Relaxed structures: I-42d CuInS2(101) on F-43m ZnTe(110)

3 cells of CuInS2(101) on 4 of ZnTe(110), with [1-3-1] along [1-1-1]; the film is strained by +4.4% and −1.8% in the plane and −1.7% along its normal. The learned potential PET-MAD placed the film on the substrate, for up to three pairs of terminations. DFT then relaxed up to 6 Å on each side of the interface, with the rest of the substrate held and the rest of the film rigid, and the same atoms of each slab alone.

The interface (30 Cu, 30 In, 60 S, 36 Te and 36 Zn atoms), relaxed in r2SCAN+rVV10:
192
Lattice="8.606 6.0853 0 -8.606 6.0853 0 0 0 56" pbc="T T F"
Te -2.155 4.4 6.779
Te 2.148 4.4 6.779
Te -2.155 10.485 6.779
Te 2.148 10.485 6.779
Zn -4.308 5.62 7.508
Zn -0.005 5.62 7.508
Zn 4.298 5.62 7.508
Zn -0.005 11.705 7.508
Zn -2.153 3.059 9.04
Zn 2.15 3.059 9.04
Zn -2.153 9.144 9.04
Zn 2.15 9.144 9.04
Te -0.003 1.528 9.145
Te -4.306 7.613 9.145
Te -0.003 7.614 9.145
Te 4.3 7.614 9.145
Te -2.151 4.547 11.248
Te 2.152 4.547 11.248
Te -2.151 10.633 11.248
Te 2.152 10.633 11.248
Zn -4.302 6.075 11.292
Zn 0.001 6.075 11.292
Zn 4.304 6.075 11.292
Zn 0.001 12.16 11.292
Te 0 1.521 13.414
Zn -2.151 3.043 13.414
Zn 2.151 3.043 13.414
Te -4.303 7.607 13.414
Te 0 7.607 13.414
Te 4.303 7.607 13.414
Zn -2.152 9.128 13.414
Zn 2.151 9.128 13.414
Zn 0 0 15.566
Te -6.454 4.564 15.566
Te -2.151 4.564 15.566
Te 2.152 4.564 15.566
Te 6.454 4.564 15.566
Zn -4.303 6.085 15.566
Zn 0 6.085 15.566
Zn 4.303 6.085 15.566
Te 0 1.521 17.717
Zn -2.151 3.043 17.717
Zn 2.151 3.043 17.717
Te -4.303 7.607 17.717
Te 0 7.607 17.717
Te 4.303 7.607 17.717
Zn -2.152 9.128 17.717
Zn 2.151 9.128 17.717
Te 6.455 4.631 19.808
Zn -4.287 6.041 19.817
Te -2.161 4.52 19.881
Te 2.134 4.604 19.854
Zn -8.58 6.085 19.855
Zn -0.036 6.096 19.872
Te 2.162 10.629 19.859
Zn 4.281 6.154 19.971
Te -4.248 7.733 21.822
Zn 2.1 2.944 21.877
Zn -2.085 9.185 21.915
Te -0.067 1.517 21.989
Te 0.044 7.66 22.016
Zn 2.293 9.123 22.026
Zn -2.307 2.995 22.051
Te 4.247 7.431 22.307
Zn -0.137 5.695 23.681
Te 6.462 4.676 24.012
Te -6.272 4.848 23.953
Zn -4.075 6.338 23.973
Zn 0.04 0.046 24.218
Te 2.005 4.287 24.21
Te -2.325 4.474 24.181
Zn 3.826 6.009 25.019
S -0.752 1.574 25.82
S 2.113 7.581 25.774
S -4.117 7.801 25.808
In -2.377 9.456 26.442
In 3.186 9.711 26.442
In 0.62 3.486 26.572
S 4.719 5.333 27.162
S -0.886 5.351 27.19
S -6.873 5.366 27.392
In 6.307 7.192 27.698
In 0.68 7.122 27.77
In -5.258 7.115 27.874
S -3.752 3.056 28.296
S -0.884 9.026 28.388
S 2.015 3.023 28.561
Cu -2.301 4.75 28.897
Cu 3.42 4.806 28.989
Cu 0.422 10.794 29.114
S -3.573 6.553 29.599
S 7.823 6.603 29.586
S 2.193 6.625 29.652
Cu -2.275 8.389 30.13
Cu 3.553 8.466 30.082
Cu 0.538 2.322 30.185
S 4.872 4.047 30.622
S -0.905 4.066 30.627
S 1.993 10.118 30.658
In -5.201 5.949 31.394
In 0.537 5.949 31.394
In 6.274 5.949 31.394
S 1.83 1.699 31.989
S -1.039 7.784 31.989
S 4.698 7.784 31.989
In -2.331 3.534 32.589
In 3.407 3.534 32.589
In 0.538 9.62 32.589
S -3.766 5.416 33.356
S 1.972 5.416 33.356
S -0.897 11.501 33.356
Cu 0.539 1.089 33.803
Cu -2.33 7.174 33.803
Cu 3.408 7.174 33.803
S -0.757 2.895 34.412
S -3.626 8.98 34.412
S 2.111 8.98 34.412
Cu -5.204 4.706 35.022
Cu 0.533 4.706 35.022
Cu 6.27 4.706 35.022
S -6.635 6.46 35.468
S -0.898 6.46 35.468
S 4.839 6.46 35.468
In -2.332 2.26 36.237
In -5.201 8.345 36.237
In 0.537 8.345 36.237
S -3.908 4.095 36.833
S 1.83 4.095 36.833
S -1.039 10.18 36.833
In -8.068 5.931 37.432
In -2.331 5.931 37.432
In 3.407 5.931 37.432
S -0.897 1.727 38.199
S -3.766 7.812 38.199
S 1.972 7.812 38.199
Cu 0.539 3.485 38.647
Cu -2.33 9.571 38.647
Cu 3.408 9.571 38.647
S -6.495 5.291 39.256
S -0.757 5.291 39.256
S 4.98 5.291 39.256
Cu -5.204 7.102 39.865
Cu 0.533 7.102 39.865
Cu 6.27 7.102 39.865
S -3.767 2.771 40.312
S 1.971 2.771 40.312
S -0.898 8.857 40.312
In -2.332 4.656 41.081
In 3.405 4.656 41.081
In 0.537 10.741 41.081
S -3.908 6.491 41.676
S 1.83 6.491 41.676
S 7.567 6.491 41.676
In 0.538 2.241 42.276
In -2.331 8.327 42.276
In 3.407 8.327 42.276
S -0.897 4.123 43.043
S 4.84 4.123 43.043
S 1.972 10.209 43.043
Cu -5.198 5.881 43.49
Cu 0.539 5.881 43.49
Cu 6.276 5.881 43.49
S 2.111 1.602 44.099
S -0.757 7.687 44.099
S 4.98 7.687 44.099
Cu -2.336 3.407 44.722
Cu 3.402 3.407 44.722
Cu 0.533 9.492 44.722
S -3.78 5.153 45.148
S 1.958 5.154 45.148
S -0.911 11.239 45.148
In 0.535 0.927 45.904
In -2.333 7.013 45.904
In 3.404 7.013 45.904
S -0.966 2.831 46.492
S -3.834 8.916 46.492
S 1.903 8.916 46.492
In -5.09 4.624 47.233
In 0.647 4.624 47.233
In 6.384 4.624 47.233
S -6.492 6.644 47.813
S -0.755 6.644 47.813
S 4.982 6.644 47.813
Cu -2.622 2.701 47.963
Cu 3.115 2.701 47.963
Cu 0.247 8.787 47.963
Cu -2.311 5.387 48.591
Cu 3.426 5.387 48.591
Cu 0.557 11.472 48.591
S -3.83 4.044 49.238
S 1.907 4.044 49.238
S -0.961 10.129 49.238

The strained slab of I-42d CuInS2(101) alone (30 Cu, 30 In and 60 S atoms), relaxed in r2SCAN+rVV10:
120
Lattice="8.606 6.0853 0 -8.606 6.0853 0 0 0 38.4" pbc="T T F"
S -0.852 1.559 7.498
S -3.72 7.643 7.497
S 2.017 7.644 7.496
S -6.826 5.349 8.704
S -1.089 5.349 8.705
S 4.649 5.349 8.706
In 0.154 3.283 8.778
In -2.715 9.367 8.778
In 3.023 9.368 8.777
In -5.209 7.071 9.328
In 0.529 7.071 9.329
In 6.266 7.071 9.329
S -3.646 2.972 10.215
S 2.092 2.972 10.216
S -0.776 9.058 10.215
Cu -2.251 4.803 10.605
Cu 3.486 4.803 10.606
Cu 0.624 10.888 10.607
S -3.638 6.543 11.234
S 2.1 6.543 11.234
S 7.838 6.543 11.234
Cu 0.534 2.272 11.787
Cu -2.333 8.357 11.785
Cu 3.404 8.357 11.786
S -0.879 4.041 12.306
S 4.859 4.041 12.307
S 1.99 10.127 12.306
In -5.2 5.934 13.059
In 0.538 5.934 13.059
In 6.275 5.934 13.059
S 1.831 1.684 13.655
S -1.038 7.769 13.655
S 4.7 7.769 13.655
In -2.329 3.52 14.255
In 3.408 3.52 14.255
In 0.539 9.605 14.255
S -3.764 5.401 15.021
S 1.973 5.401 15.021
S -0.896 11.487 15.021
Cu 0.54 1.075 15.469
Cu -2.328 7.16 15.469
Cu 3.409 7.16 15.469
S -0.756 2.88 16.078
S -3.625 8.966 16.078
S 2.113 8.966 16.078
Cu -5.203 4.691 16.688
Cu 0.534 4.691 16.688
Cu 6.272 4.691 16.688
S -6.634 6.446 17.134
S -0.897 6.446 17.134
S 4.84 6.446 17.134
In -2.331 2.245 17.903
In -5.2 8.33 17.903
In 0.538 8.33 17.903
S -3.906 4.08 18.498
S 1.831 4.08 18.498
S -1.038 10.166 18.498
In -8.067 5.916 19.098
In -2.329 5.916 19.098
In 3.408 5.916 19.098
S -0.896 1.712 19.865
S -3.764 7.798 19.865
S 1.973 7.798 19.865
Cu 0.54 3.471 20.312
Cu -2.328 9.556 20.312
Cu 3.409 9.556 20.312
S -6.493 5.277 20.921
S -0.756 5.276 20.921
S 4.981 5.276 20.921
Cu -5.203 7.087 21.531
Cu 0.534 7.087 21.531
Cu 6.272 7.087 21.531
S -3.765 2.757 21.977
S 1.972 2.757 21.977
S -0.897 8.842 21.977
In -2.331 4.641 22.746
In 3.406 4.641 22.746
In 0.538 10.727 22.746
S -3.906 6.476 23.342
S 1.831 6.476 23.342
S 7.568 6.476 23.342
In 0.539 2.227 23.941
In -2.329 8.312 23.941
In 3.408 8.312 23.941
S -0.896 4.108 24.708
S 4.841 4.109 24.708
S 1.973 10.194 24.708
Cu -5.197 5.867 25.155
Cu 0.54 5.867 25.155
Cu 6.277 5.867 25.155
S 2.113 1.587 25.765
S -0.756 7.673 25.765
S 4.981 7.673 25.765
Cu -2.334 3.392 26.388
Cu 3.403 3.392 26.388
Cu 0.534 9.477 26.388
S -3.778 5.139 26.814
S 1.959 5.139 26.814
S -0.91 11.224 26.814
In 0.536 0.913 27.57
In -2.332 6.998 27.57
In 3.405 6.998 27.57
S -0.964 2.816 28.158
S -3.833 8.902 28.158
S 1.904 8.902 28.158
In -5.089 4.609 28.898
In 0.648 4.609 28.898
In 6.386 4.609 28.898
S -6.491 6.629 29.479
S -0.754 6.629 29.479
S 4.984 6.629 29.479
Cu -2.621 2.687 29.629
Cu 3.116 2.687 29.629
Cu 0.248 8.772 29.629
Cu -2.31 5.372 30.257
Cu 3.427 5.372 30.257
Cu 0.558 11.458 30.257
S -3.829 4.029 30.904
S 1.909 4.029 30.904
S -0.96 10.114 30.904

The interface (30 Cu, 30 In, 60 S, 36 Te and 36 Zn atoms), relaxed in r2SCAN+rVV10:
192
Lattice="8.606 6.0853 0 -8.606 6.0853 0 0 0 56" pbc="T T F"
Te -2.155 4.4 6.743
Te 2.148 4.4 6.743
Te -2.155 10.485 6.743
Te 2.148 10.485 6.743
Zn -4.308 5.62 7.471
Zn -0.005 5.62 7.471
Zn 4.298 5.62 7.471
Zn -0.005 11.705 7.471
Zn -2.153 3.059 9.004
Zn 2.15 3.059 9.004
Zn -2.153 9.144 9.004
Zn 2.15 9.144 9.004
Te -0.003 1.528 9.108
Te -4.306 7.613 9.108
Te -0.003 7.614 9.108
Te 4.3 7.614 9.108
Te -2.151 4.547 11.212
Te 2.152 4.547 11.212
Te -2.151 10.633 11.212
Te 2.152 10.633 11.212
Zn -4.302 6.075 11.255
Zn 0.001 6.075 11.255
Zn 4.304 6.075 11.255
Zn 0.001 12.16 11.255
Te 0 1.521 13.378
Zn -2.151 3.043 13.378
Zn 2.151 3.043 13.378
Te -4.303 7.607 13.378
Te 0 7.607 13.378
Te 4.303 7.607 13.378
Zn -2.152 9.128 13.378
Zn 2.151 9.128 13.378
Zn 0 0 15.529
Te -6.454 4.564 15.529
Te -2.151 4.564 15.529
Te 2.152 4.564 15.529
Te 6.454 4.564 15.529
Zn -4.303 6.085 15.529
Zn 0 6.085 15.529
Zn 4.303 6.085 15.529
Te 0 1.521 17.681
Zn -2.151 3.043 17.681
Zn 2.151 3.043 17.681
Te -4.303 7.607 17.681
Te 0 7.607 17.681
Te 4.303 7.607 17.681
Zn -2.152 9.128 17.681
Zn 2.151 9.128 17.681
Te -6.475 4.585 19.788
Te -2.188 4.581 19.807
Zn 0.005 6.013 19.772
Zn 4.341 6.064 19.817
Te -2.119 10.634 19.83
Zn -0.006 0.063 19.867
Te 2.183 4.547 19.863
Zn -4.333 6.114 19.852
Zn 2.15 8.967 21.779
Te -0.002 7.488 21.92
Zn -2.122 9.048 21.941
Te -0.001 1.708 21.997
Zn -2.234 3.175 22.023
Te -4.344 7.603 22.044
Te 4.363 7.589 21.956
Zn 2.225 3.178 22.147
Zn -0.066 11.787 23.455
Te 2.019 10.387 23.921
Zn -4.608 5.958 24.093
Zn -0.134 6.092 24.136
Zn 4.548 6.081 24.107
Te -2.082 10.429 24.134
Te -2.302 4.641 24.215
Te 2.303 4.708 24.356
Cu -1.867 2.869 25.95
Cu 1.451 8.945 25.896
Cu 3.648 3.205 25.967
S -5.681 7.182 25.963
S 5.5 7.14 26.052
S 0.114 7.241 26.144
Cu 1.175 5.313 26.851
Cu 6.646 5.455 27.016
S -0.124 3.471 27.204
Cu -4.703 5.614 27.174
S -3.172 9.653 27.301
S 2.854 9.719 27.435
In 1.344 1.536 27.834
In -1.603 7.771 27.842
In 4.127 7.665 28.019
S -0.318 11.943 28.48
S -3.05 5.899 28.613
S 2.527 5.851 28.598
In -1.566 3.968 29.18
In 1.208 10.113 29.242
In 4.042 3.995 29.294
S 2.635 2.07 29.933
S -0.227 8.228 29.908
S 5.585 8.205 29.968
Cu 7.041 6.447 30.351
Cu -4.454 6.462 30.369
Cu 1.229 6.499 30.396
S -5.766 4.656 31.01
S -0.029 4.656 31.01
S 5.709 4.656 31.01
Cu 1.262 2.845 31.62
Cu -1.607 8.931 31.62
Cu 4.13 8.931 31.62
S -0.17 1.09 32.066
S -3.038 7.176 32.066
S 2.699 7.176 32.066
In -7.341 5.291 32.835
In -1.604 5.291 32.835
In 4.134 5.291 32.835
S -3.179 3.456 33.431
S 2.558 3.456 33.431
S -0.31 9.541 33.431
In -1.602 1.62 34.03
In -4.471 7.706 34.03
In 1.267 7.706 34.03
S -5.906 5.824 34.797
S -0.168 5.824 34.797
S 5.569 5.824 34.797
Cu -4.47 4.066 35.244
Cu 1.268 4.066 35.244
Cu -1.601 10.151 35.244
S -0.029 2.26 35.853
S -2.897 8.345 35.853
S 2.84 8.345 35.853
Cu -7.344 6.534 36.463
Cu -1.607 6.534 36.463
Cu 4.13 6.534 36.463
S -3.038 4.779 36.909
S 2.699 4.779 36.909
S -0.169 10.865 36.909
In -1.603 2.895 37.678
In -4.472 8.98 37.678
In 1.265 8.98 37.678
S -6.048 7.145 38.274
S -0.31 7.145 38.274
S 5.427 7.145 38.274
In -4.471 5.309 38.873
In 1.267 5.309 38.873
In 7.004 5.309 38.873
S -0.168 3.428 39.64
S -3.037 9.513 39.64
S 2.7 9.513 39.64
Cu 1.268 1.669 40.088
Cu -1.601 7.755 40.088
Cu 4.136 7.755 40.088
S -2.897 5.949 40.697
S 2.84 5.949 40.697
S -0.029 12.034 40.697
Cu -1.607 4.138 41.307
Cu 4.13 4.138 41.307
Cu 1.262 10.223 41.307
S -3.038 2.383 41.753
S 2.699 2.383 41.753
S -0.17 8.469 41.753
In -4.472 6.584 42.522
In 1.265 6.584 42.522
In 7.003 6.584 42.522
S -6.048 4.749 43.117
S -0.31 4.749 43.117
S 5.427 4.749 43.117
In 1.267 2.913 43.717
In -1.602 8.998 43.717
In 4.135 8.998 43.717
S -0.152 1.022 44.469
S -3.021 7.107 44.469
S 2.716 7.107 44.469
Cu -7.342 5.337 44.983
Cu -1.605 5.337 44.983
Cu 4.133 5.337 44.983
S -2.91 3.525 45.541
S 2.828 3.525 45.541
S -0.041 9.61 45.541
Cu -1.524 1.782 46.172
Cu -4.393 7.868 46.172
Cu 1.344 7.868 46.172
S -5.788 6.038 46.558
S -0.051 6.038 46.558
S 5.686 6.038 46.558
In -4.482 4.053 47.446
In 1.256 4.053 47.446
In -1.613 10.138 47.446
In -7.724 6.349 47.998
In -1.987 6.349 47.998
In 3.751 6.349 47.998
S -0.362 2.33 48.07
S -3.23 8.416 48.07
S 2.507 8.416 48.07
S -2.993 4.626 49.278
S 2.744 4.626 49.278
S -0.124 10.711 49.278

The strained slab of I-42d CuInS2(101) alone (30 Cu, 30 In and 60 S atoms), relaxed in r2SCAN+rVV10:
120
Lattice="8.606 6.0853 0 -8.606 6.0853 0 0 0 38.4" pbc="T T F"
S -5.971 7.084 7.494
S -0.234 7.085 7.494
S 5.504 7.084 7.494
Cu -1.579 2.352 8.097
Cu -4.448 8.438 8.097
Cu 1.29 8.438 8.097
Cu -4.768 5.745 8.771
Cu 0.969 5.745 8.771
Cu 6.706 5.745 8.771
S -0.038 3.609 8.9
S -2.907 9.694 8.901
S 2.831 9.694 8.901
In 1.376 1.603 9.501
In -1.493 7.689 9.501
In 4.245 7.689 9.501
S -3.113 5.899 10.226
S 2.624 5.899 10.225
S -0.245 11.984 10.226
In -1.607 3.992 10.825
In 4.13 3.992 10.825
In 1.261 10.077 10.825
S 2.68 2.133 11.581
S -0.188 8.218 11.581
S 5.549 8.218 11.581
Cu -4.474 6.471 12.008
Cu 1.264 6.471 12.008
Cu 7.001 6.471 12.008
S -5.768 4.658 12.634
S -0.031 4.659 12.634
S 5.706 4.659 12.634
Cu 1.259 2.848 13.244
Cu -1.609 8.933 13.244
Cu 4.128 8.933 13.244
S -0.172 1.093 13.69
S -3.04 7.178 13.69
S 2.697 7.178 13.69
In -7.343 5.294 14.459
In -1.606 5.294 14.459
In 4.131 5.294 14.459
S -3.181 3.458 15.055
S 2.556 3.458 15.055
S -0.313 9.544 15.055
In -1.604 1.623 15.654
In -4.473 7.708 15.654
In 1.264 7.708 15.654
S -5.908 5.826 16.421
S -0.171 5.826 16.421
S 5.566 5.826 16.421
Cu -4.472 4.068 16.868
Cu 1.265 4.068 16.868
Cu -1.603 10.153 16.868
S -0.031 2.262 17.478
S -2.9 8.348 17.478
S 2.838 8.348 17.478
Cu -7.347 6.537 18.087
Cu -1.609 6.537 18.087
Cu 4.128 6.537 18.087
S -3.04 4.782 18.534
S 2.697 4.782 18.534
S -0.172 10.867 18.534
In -1.606 2.897 19.302
In -4.475 8.983 19.302
In 1.263 8.983 19.302
S -6.05 7.148 19.898
S -0.313 7.148 19.898
S 5.425 7.148 19.898
In -4.473 5.312 20.498
In 1.264 5.312 20.498
In 7.002 5.312 20.498
S -0.171 3.43 21.265
S -3.04 9.515 21.265
S 2.698 9.515 21.265
Cu 1.265 1.672 21.712
Cu -1.603 7.757 21.712
Cu 4.134 7.757 21.712
S -2.9 5.951 22.321
S 2.838 5.951 22.321
S -0.031 12.037 22.321
Cu -1.609 4.141 22.931
Cu 4.128 4.141 22.931
Cu 1.259 10.226 22.931
S -3.04 2.386 23.377
S 2.697 2.386 23.377
S -0.172 8.471 23.377
In -4.475 6.587 24.146
In 1.263 6.587 24.146
In 7 6.587 24.146
S -6.05 4.751 24.742
S -0.313 4.751 24.742
S 5.425 4.751 24.742
In 1.264 2.916 25.341
In -1.604 9.001 25.341
In 4.133 9.001 25.341
S -0.155 1.024 26.093
S -3.023 7.109 26.093
S 2.714 7.109 26.093
Cu -7.344 5.339 26.607
Cu -1.607 5.339 26.607
Cu 4.13 5.339 26.607
S -2.912 3.527 27.166
S 2.825 3.527 27.166
S -0.044 9.612 27.166
Cu -1.527 1.785 27.796
Cu -4.395 7.87 27.796
Cu 1.342 7.87 27.796
S -5.791 6.04 28.182
S -0.054 6.04 28.182
S 5.684 6.04 28.182
In -4.484 4.055 29.07
In 1.253 4.055 29.07
In -1.615 10.14 29.07
In -7.727 6.352 29.622
In -1.989 6.352 29.622
In 3.748 6.352 29.622
S -0.364 2.333 29.694
S -3.233 8.418 29.694
S 2.505 8.418 29.694
S -2.995 4.628 30.902
S 2.742 4.628 30.902
S -0.127 10.713 30.902
